Relaxed surfaces of MgTi4N5 (I4/m)

Miller indices refer to the conventional cell with roughly a = 6.7 Å, c = 4.2 Å. A slab's termination, or an adsorbate's site, needn't be the most stable one. Unless it was free, the lattice is the bulk crystal's, which may come from another functional.

A (310) slab (5 Mg, 25 N and 20 Ti atoms), relaxed in r2SCAN:
50
Lattice="4.2248 0 0 2.1124 10.5992 0 0 0 23.2327" pbc="T T F"
N 4.225 2.116 7.338
N 2.112 4.25 7.335
N 4.225 6.303 7.341
Mg 4.225 8.476 7.255
N 2.112 0.062 7.358
N 2.112 8.488 7.367
Ti 4.225 0.02 7.466
Ti 2.112 2.143 7.509
Ti 4.225 4.232 7.524
Ti 2.112 6.335 7.499
Ti 2.112 8.51 9.447
N 4.225 0.011 9.46
N 2.112 2.106 9.476
Ti 4.225 2.109 9.504
Mg 2.112 4.248 9.524
N 4.225 4.246 9.482
N 2.112 6.378 9.481
Ti 4.225 6.416 9.484
N 4.225 8.469 9.51
Ti 4.225 10.539 9.504
Mg 0 0 11.616
N 2.112 0 11.616
Ti 2.112 2.122 11.587
N 4.225 2.134 11.64
N 2.112 4.22 11.622
Ti 4.225 4.251 11.636
Ti 2.112 6.348 11.597
N 4.225 6.379 11.61
N 2.112 8.465 11.593
Ti 4.225 8.478 11.645
Ti 2.112 0.06 13.729
N 2.112 2.131 13.723
Ti 2.112 4.183 13.748
Mg 4.225 6.352 13.709
Ti 2.112 8.49 13.729
Ti 4.225 2.089 13.786
N 4.225 4.221 13.752
N 2.112 6.354 13.751
N 4.225 8.493 13.757
N 2.112 10.588 13.772
Ti 4.225 4.264 15.734
Ti 2.112 6.367 15.708
Ti 4.225 8.457 15.724
Ti 2.112 10.579 15.767
N 4.225 2.112 15.866
N 2.112 4.296 15.892
N 4.225 6.35 15.898
N 2.112 8.483 15.895
N 4.225 10.538 15.875
Mg 2.112 2.123 15.978

A (310) slab with MgN5Ti2 beyond the crystal's formula (10 Mg, 50 N and 38 Ti atoms), relaxed in r2SCAN:
98
Lattice="8.4496 0 0 2.1124 10.5992 0 0 0 23.2327" pbc="T T F"
N 6.348 4.226 7.333
N 2.107 4.264 7.345
Mg 4.279 8.556 7.251
Mg 8.395 8.56 7.251
N 1.975 0.117 7.42
N 6.476 0.12 7.423
N 8.458 2.152 7.376
N 4.222 2.283 7.427
N 4.204 6.291 7.369
N 8.469 6.264 7.359
N 6.341 8.25 7.429
N 2.108 8.48 7.367
Ti 2.17 2.043 7.515
Ti 6.272 2.06 7.513
Ti 8.465 4.217 7.525
Ti 4.203 4.263 7.546
Ti 6.35 6.337 7.509
Ti 2.102 6.407 7.514
Ti 2.11 10.589 7.487
Ti 6.34 8.552 9.35
N 8.448 0.013 9.467
Ti 4.222 2.009 9.497
N 2.114 2.088 9.473
N 6.335 2.087 9.472
Ti 8.452 2.095 9.505
Mg 2.121 4.238 9.518
Mg 6.327 4.23 9.514
N 8.452 4.232 9.478
N 4.22 4.261 9.479
N 2.11 6.394 9.491
Ti 4.235 6.445 9.505
N 6.339 6.383 9.496
Ti 8.44 6.418 9.501
Ti 2.108 8.52 9.47
N 4.227 8.476 9.496
N 8.445 8.473 9.499
Ti 4.313 10.55 9.481
Ti 8.36 10.549 9.475
N 6.337 10.593 9.529
N 2.112 0 11.616
N 6.337 0 11.616
Mg 8.446 0.014 11.58
Ti 2.114 2.092 11.578
N 4.225 2.135 11.633
Ti 6.337 2.105 11.585
N 8.45 2.15 11.636
N 2.113 4.222 11.627
N 6.337 4.218 11.616
Ti 8.446 4.251 11.63
Ti 6.341 6.348 11.603
Ti 2.11 6.351 11.567
N 4.225 6.377 11.606
N 8.45 6.381 11.617
N 6.337 8.449 11.597
N 2.113 8.464 11.6
Ti 8.45 8.494 11.648
Ti 4.228 4.248 11.666
Ti 4.224 8.507 11.655
Mg 6.341 10.585 11.652
N 8.45 0.007 13.704
N 2.11 2.124 13.736
N 6.341 2.126 13.734
Ti 2.102 4.155 13.727
N 4.227 4.205 13.742
Ti 6.347 4.181 13.732
N 8.448 4.216 13.737
Mg 4.216 6.361 13.715
Mg 8.46 6.369 13.719
Ti 6.335 8.505 13.728
Ti 2.115 8.59 13.736
Ti 2.025 0.05 13.751
Ti 6.426 0.05 13.758
Ti 4.229 2.079 13.762
N 2.117 6.338 13.754
N 6.335 6.367 13.755
N 4.224 8.511 13.76
N 8.452 8.512 13.761
N 6.339 10.586 13.766
Ti 8.447 2.047 13.883
Ti 4.227 0.01 15.746
Ti 4.235 4.192 15.719
Ti 8.437 4.262 15.724
Ti 2.134 6.336 15.687
Ti 6.322 6.382 15.708
Ti 8.515 8.539 15.72
Ti 4.167 8.556 15.718
N 8.446 2.349 15.804
N 2.116 8.317 15.806
N 4.362 10.482 15.813
N 8.311 10.479 15.809
N 4.229 2.119 15.866
N 2.133 4.309 15.864
N 6.318 4.335 15.873
N 4.23 6.335 15.888
N 8.439 6.373 15.9
N 6.329 8.447 15.857
Mg 2.058 2.043 15.982
Mg 6.391 2.04 15.981

A (310) slab with MgN3Ti4 beyond the crystal's formula (10 Mg, 48 N and 40 Ti atoms), relaxed in r2SCAN:
98
Lattice="4.2248 0 0 0 21.1984 0 0 0 23.2327" pbc="T T F"
Mg 0 8.487 7.231
N 0 2.081 7.319
N 2.112 4.206 7.324
N 0 6.302 7.287
N 0 10.676 7.32
Mg 2.112 19.072 7.263
N 2.112 0.04 7.351
Ti 2.112 10.813 7.447
N 2.112 12.772 7.353
N 0 14.883 7.359
N 2.112 16.914 7.361
N 0 19.073 7.378
Ti 0 0.007 7.465
Ti 2.112 2.107 7.498
Ti 0 4.193 7.508
Ti 2.112 6.171 7.455
Ti 0 12.784 7.531
Ti 0 16.956 7.518
Ti 2.112 14.856 7.551
Ti 0 6.4 9.444
N 2.112 6.365 9.439
N 2.112 10.606 9.447
N 0 0.007 9.464
Ti 0 2.101 9.488
N 2.112 2.095 9.464
N 0 4.231 9.471
Mg 2.112 4.225 9.521
N 0 8.472 9.462
Ti 0 10.545 9.5
N 0 12.725 9.484
Ti 2.112 12.739 9.544
N 2.112 14.868 9.507
N 0 16.99 9.503
Ti 2.112 17.029 9.507
Ti 0 19.116 9.464
N 2.112 19.07 9.522
Ti 2.112 21.133 9.505
Ti 2.112 8.507 9.593
Mg 0 14.867 9.551
Mg 0 0 11.616
N 2.112 0 11.616
N 0 2.127 11.63
Ti 2.112 2.105 11.574
Ti 0 4.245 11.6
N 2.112 4.207 11.604
Ti 2.112 6.322 11.587
N 0 6.371 11.584
Ti 0 8.474 11.628
N 2.112 8.469 11.576
N 0 10.599 11.616
Mg 2.112 10.599 11.616
Ti 0 12.725 11.604
N 0 14.827 11.648
Ti 2.112 14.876 11.646
Ti 0 16.954 11.633
N 2.112 16.992 11.628
N 0 19.071 11.602
N 2.112 12.73 11.657
Ti 2.112 19.093 11.659
Ti 2.112 12.692 13.64
Ti 2.112 0.065 13.727
N 2.112 2.129 13.71
N 0 4.209 13.729
Ti 2.112 4.17 13.725
Mg 0 6.331 13.682
N 2.112 6.331 13.725
N 0 8.473 13.749
Ti 2.112 8.459 13.689
Ti 0 10.653 13.733
Mg 2.112 16.973 13.712
Ti 0 19.097 13.745
Ti 0 2.083 13.768
N 2.112 10.592 13.786
N 0 12.727 13.771
Ti 0 14.798 13.789
N 2.112 14.833 13.794
N 0 16.967 13.761
N 2.112 19.103 13.769
N 0 21.192 13.768
Ti 0 4.242 15.714
Ti 2.112 6.343 15.682
Ti 0 8.414 15.702
Ti 0 17.005 15.724
Ti 2.112 19.092 15.734
Ti 2.112 10.385 15.785
Ti 2.112 15.028 15.778
Ti 0 21.191 15.768
N 0 2.125 15.854
N 2.112 4.285 15.872
N 0 6.315 15.874
N 2.112 8.426 15.88
N 0 10.522 15.912
N 0 14.897 15.946
N 2.112 16.992 15.909
N 0 19.117 15.914
N 2.112 21.158 15.882
Mg 2.112 2.126 15.969
Mg 0 12.711 16.002

A (310) slab with Mg2 beyond the crystal's formula (12 Mg, 50 N and 40 Ti atoms), relaxed in r2SCAN:
102
Lattice="4.2248 0 0 0 21.1984 0 0 0 27.4191" pbc="T T F"
Mg 0 21.126 7.177
Mg 0 6.367 9.345
N 2.112 2.162 9.436
N 0 4.197 9.434
N 2.112 10.6 9.439
N 0 12.731 9.442
Mg 2.112 16.936 9.35
N 0 21.193 9.351
Ti 2.112 0.014 9.523
N 2.112 6.385 9.465
N 0 8.55 9.453
N 2.112 14.782 9.451
N 0 16.954 9.474
Ti 0 19.03 9.546
N 2.112 19.103 9.485
Ti 0 2.152 9.596
Ti 2.112 4.214 9.589
Ti 2.112 8.505 9.56
Ti 0 10.628 9.608
Ti 2.112 12.715 9.63
Ti 0 14.807 9.608
Ti 2.112 6.396 11.538
Ti 0 21.179 11.529
N 2.112 21.177 11.538
N 0 2.129 11.566
Mg 2.112 2.118 11.596
Ti 0 4.3 11.576
N 2.112 4.266 11.571
N 0 6.353 11.601
Ti 0 8.425 11.597
N 2.112 8.495 11.553
N 0 10.59 11.574
Ti 2.112 10.594 11.605
Mg 0 12.73 11.631
N 2.112 12.726 11.586
N 0 14.857 11.592
Ti 2.112 14.896 11.595
N 2.112 16.946 11.624
Ti 0 16.989 11.556
Ti 2.112 19.024 11.593
N 0 19.083 11.552
N 0 0.019 13.714
Ti 2.112 0.002 13.662
Ti 0 2.12 13.704
N 2.112 2.097 13.697
Ti 2.112 4.225 13.679
N 0 4.258 13.691
N 2.112 6.346 13.682
Ti 0 6.364 13.737
N 0 8.479 13.71
Mg 2.112 8.479 13.71
Ti 0 10.595 13.682
N 2.112 10.613 13.737
N 0 12.7 13.728
Ti 2.112 12.734 13.74
Ti 0 14.839 13.715
N 2.112 14.862 13.722
N 0 16.94 13.705
Mg 0 19.079 13.71
N 2.112 19.079 13.71
Ti 2.112 16.956 13.757
N 2.112 0.013 15.795
N 0 2.102 15.827
Ti 2.112 2.063 15.824
Mg 0 4.229 15.788
N 2.112 4.233 15.833
N 0 6.369 15.845
Ti 2.112 6.365 15.814
Ti 0 8.534 15.822
N 0 10.606 15.818
Ti 0 12.659 15.843
N 2.112 12.693 15.848
Mg 2.112 14.841 15.823
Ti 2.112 19.133 15.826
N 2.112 8.464 15.866
Ti 2.112 10.562 15.882
N 0 14.83 15.853
Ti 0 16.978 15.89
N 2.112 16.98 15.881
N 0 19.074 15.867
Ti 0 21.168 15.863
Ti 0 2.151 17.812
Ti 2.112 4.243 17.789
Ti 0 6.33 17.811
Ti 2.112 12.745 17.83
Ti 0 14.807 17.823
N 0 0.005 17.945
Ti 2.112 8.453 17.86
Ti 2.112 16.945 17.896
Ti 0 19.127 17.873
N 2.112 19.054 17.934
N 2.112 2.177 17.968
N 0 4.228 17.977
N 2.112 6.358 17.98
N 0 8.409 17.966
N 2.112 10.574 17.954
N 0 12.762 17.985
N 2.112 14.797 17.983
Mg 2.112 0.022 18.069
Mg 0 10.592 18.074
N 0 16.964 18.068
Mg 0 17.031 20.242
